Relaxed surfaces of Ga3Cu2Zr2 (I4/mmm)

Miller indices refer to the conventional cell with roughly a = 3.2 Å, c = 21.9 Å. A slab's termination, or an adsorbate's site, needn't be the most stable one. Unless it was free, the lattice is the bulk crystal's, which may come from another functional.

A (001) slab (2 Cu, 3 Ga and 2 Zr atoms), relaxed in r2SCAN:
7
Lattice="3.0955 0 0 0 3.0955 0 0 0 25.2318" pbc="T T F"
Ga 0 0 7.601
Zr 1.548 1.548 9.356
Cu 0 0 11.264
Ga 1.548 1.548 12.616
Cu 0 0 13.968
Zr 1.548 1.548 15.876
Ga 0 0 17.63

A (1 0 15) slab (16 Cu, 24 Ga and 16 Zr atoms), relaxed in r2SCAN with the first 30 atoms held:
56
Lattice="3.0955 0 0 -1.5477 26.0708 0 0 0 29.745" pbc="T T F"
Cu 0 8.772 11.857
Cu 0 2.023 12.255
Ga 0 15.994 12.386
Zr 0 23.111 12.708
Ga 1.548 4.019 12.76
Zr 1.548 10.998 12.812
Ga 1.548 18.114 13.134
Cu 0 6.015 13.265
Cu 1.548 25.337 13.663
Ga 0 13.238 13.795
Zr 0 20.354 14.116
Ga 1.548 1.262 14.168
Zr 1.548 8.241 14.221
Ga 1.548 15.358 14.542
Cu 0 3.259 14.674
Cu 1.548 22.58 15.071
Ga 0 10.481 15.203
Zr 0 17.598 15.524
Zr 1.548 5.485 15.629
Ga 0 24.577 15.577
Ga 1.548 12.601 15.95
Cu 0 0.502 16.082
Cu 1.548 19.824 16.48
Ga 0 7.725 16.611
Zr 0 14.841 16.933
Zr 1.548 2.728 17.037
Ga 0 21.82 16.985
Ga 1.548 9.845 17.359
Cu 1.548 23.816 17.49
Cu 1.548 17.067 17.888
Ga 0 3.452 7.695
Zr 1.548 5.564 8.561
Ga 0 0.467 9.024
Cu 0 7.674 9.467
Ga 1.548 9.597 9.837
Zr 1.548 2.598 9.928
Ga 1.548 23.695 10.435
Cu 0 11.425 10.563
Cu 0 4.828 10.839
Zr 0 25.863 11.285
Ga 1.548 6.823 11.359
Zr 1.548 13.755 11.476
Ga 1.548 20.941 11.844
Ga 0 4.898 17.901
Zr 0 12.084 18.269
Ga 0 19.016 18.386
Zr 0 26.046 18.46
Cu 1.548 21.011 18.906
Cu 1.548 14.413 19.182
Ga 0 2.144 19.31
Zr 0 23.241 19.817
Ga 0 16.242 19.908
Cu 1.548 18.165 20.278
Ga 1.548 25.372 20.721
Zr 0 20.275 21.184
Ga 1.548 22.387 22.05
